Relaxed surfaces of OZn2S2Ca (P3m1)

Miller indices refer to the conventional cell with roughly a = 3.8 Å, c = 8.8 Å. A slab's termination, or an adsorbate's site, needn't be the most stable one. Unless it was free, the lattice is the bulk crystal's, which may come from another functional.

A (11-20) slab (6 Ca, 6 O, 12 S and 12 Zn atoms), relaxed in r2SCAN:
36
Lattice="6.4972 0 0 0 8.9297 0 0 0 24.3979" pbc="T T F"
S 2.263 2.746 7.24
S 4.245 6.148 7.478
Ca 2.162 8.164 7.703
O 0.196 0.067 7.841
Zn 0.314 1.896 7.932
Zn 2.487 4.85 7.956
Zn 3.186 1.983 9.264
Zn 5.317 5.161 9.283
O 3.2 0.081 9.427
S 5.349 2.865 9.371
S 1.034 5.998 9.367
Ca 5.344 8.262 9.391
S 2.107 2.806 11.202
O 6.408 0.08 11.279
Zn 6.408 1.992 11.285
Zn 2.111 5.102 11.302
S 4.272 6.053 11.264
Ca 2.072 8.335 11.278
O 3.16 0.08 13.119
Zn 3.16 1.992 13.113
Zn 5.36 5.102 13.095
S 1.023 6.053 13.134
Ca 5.32 8.335 13.12
S 5.356 2.806 13.196
O 6.449 0.081 14.971
S 2.101 2.865 15.027
S 4.283 5.998 15.031
Ca 2.096 8.262 15.007
Zn 6.434 1.983 15.134
Zn 2.068 5.161 15.115
Zn 5.736 4.85 16.441
Zn 3.562 1.896 16.465
O 3.445 0.067 16.557
Ca 5.41 8.164 16.695
S 0.997 6.148 16.92
S 5.512 2.746 17.158

A (01-11) slab (5 Ca, 5 O, 10 S and 10 Zn atoms), relaxed in r2SCAN with the first 12 atoms held:
30
Lattice="3.7512 0 0 -1.8756 9.5022 0 0 0 29.1896" pbc="T T F"
Ca 0 0.879 12.521
Zn 1.876 7.372 13.616
Zn 0 4.058 13.669
O 0 2.258 14.324
S 0 8.636 14.308
S 1.876 5.215 14.4
Ca 1.876 1.989 15.574
Zn 1.876 5.168 16.722
Zn 0 8.483 16.669
S 0 0.245 17.361
O 1.876 3.368 17.377
S 0 6.326 17.453
Zn 0 1.983 8.016
Zn 1.876 5.45 8.049
S 1.876 3.215 8.069
S 0 6.606 8.225
O 0 0.273 8.519
Ca 0 9.222 9.494
Zn 1.876 2.95 10.581
Zn 0 6.292 10.626
O 1.876 1.192 11.262
S 0 4.106 11.289
S 1.876 7.518 11.275
Ca 0 2.94 18.548
Zn 0 6.468 19.777
Zn 0 0.097 19.954
O 0 4.512 20.252
S 1.876 1.463 20.453
S 1.876 7.401 20.747
Ca 1.876 4.209 21.202

A (11-21) slab (6 Ca, 6 O, 12 S and 12 Zn atoms), relaxed in r2SCAN with the first 14 atoms held:
36
Lattice="6.4972 0 0 3.2486 9.1245 0 0 0 25.5706" pbc="T T F"
S 4.331 5.139 10.719
Ca 8.663 7.341 11.181
O 6.497 8.006 11.321
Zn 3.249 0.756 11.714
S 5.414 1.576 11.887
Zn 5.414 3.822 12.358
S 7.58 4.753 12.554
Ca 5.414 6.955 13.017
O 3.249 7.62 13.156
Zn 6.497 0.37 13.55
S 2.166 1.19 13.722
Zn 2.166 3.436 14.194
S 4.331 4.368 14.39
Ca 8.663 6.57 14.852
Ca 8.491 7.902 7.702
O 6.577 8.723 7.89
S 5.504 2.326 7.958
Zn 3.523 1.373 8.404
S 7.572 5.537 8.829
Zn 5.71 4.25 9.105
O 3.24 8.357 9.414
Ca 5.425 7.652 9.452
Zn 6.438 1.135 9.819
S 2.112 2.001 10.023
Zn 2.137 4.245 10.556
O 6.479 7.253 14.985
S 5.383 0.871 15.506
Zn 6.468 9.085 15.548
Zn 5.493 3.056 16.166
S 7.622 4.027 16.161
O 3.471 7.089 16.485
Ca 5.34 6.118 16.671
Zn 3.643 8.886 16.803
Zn 2.628 2.81 17.434
S 2.317 0.54 17.601
S 4.528 3.741 18.074

A (10-11) slab (10 Ca, 10 O, 20 S and 20 Zn atoms), relaxed in r2SCAN with the first 26 atoms held:
60
Lattice="7.5023 0 0 1.8756 9.5022 0 0 0 30.2842" pbc="T T F"
S 1.876 3.824 11.906
S 5.627 3.824 11.906
S 1.876 0.032 12.831
S 5.627 0.032 12.831
Zn 1.876 2.189 13.616
Zn 5.627 2.189 13.616
O 3.751 6.207 13.925
O 7.502 6.207 13.925
Zn 3.751 8.007 14.58
Zn 7.502 8.007 14.58
Ca 1.876 5.198 14.71
Ca 5.627 5.198 14.71
S 3.751 2.713 14.959
S 7.502 2.713 14.959
S 1.876 8.424 15.884
S 5.627 8.424 15.884
Zn 3.751 1.078 16.669
Zn 7.502 1.078 16.669
O 1.876 5.096 16.978
O 5.627 5.096 16.978
Zn 1.876 6.896 17.633
Zn 5.627 6.896 17.633
Ca 3.751 4.087 17.763
Ca 7.502 4.087 17.763
S 1.876 1.603 18.011
S 5.627 1.603 18.011
O 3.77 8.192 8.072
O 7.481 8.206 8.066
Zn 1.875 4.249 8.535
Ca 5.63 7.137 8.568
Ca 1.87 7.267 8.615
S 3.912 4.745 8.732
S 7.338 4.738 8.735
Zn 1.897 0.313 8.848
Zn 5.605 0.342 8.817
S 7.504 1.18 9.726
S 3.749 1.204 9.752
Zn 3.794 3.334 10.619
Zn 7.459 3.312 10.616
O 1.874 7.305 10.878
O 5.628 7.297 10.858
Zn 5.627 9.085 11.539
Zn 1.875 9.099 11.551
Ca 3.753 6.337 11.691
Ca 7.5 6.328 11.691
S 3.743 7.248 19.009
S 7.511 7.265 18.997
Zn 3.588 9.467 19.753
Zn 7.661 9.451 19.754
O 7.467 3.944 19.93
O 3.788 3.841 19.959
Ca 5.681 2.965 20.708
Ca 1.826 3.048 20.804
Zn 3.641 5.601 20.847
Zn 7.625 5.676 20.85
S 3.747 0.472 21.021
S 7.495 0.635 21.103
Zn 5.609 7.935 21.723
S 1.879 5.477 22.224
S 5.627 5.85 22.154
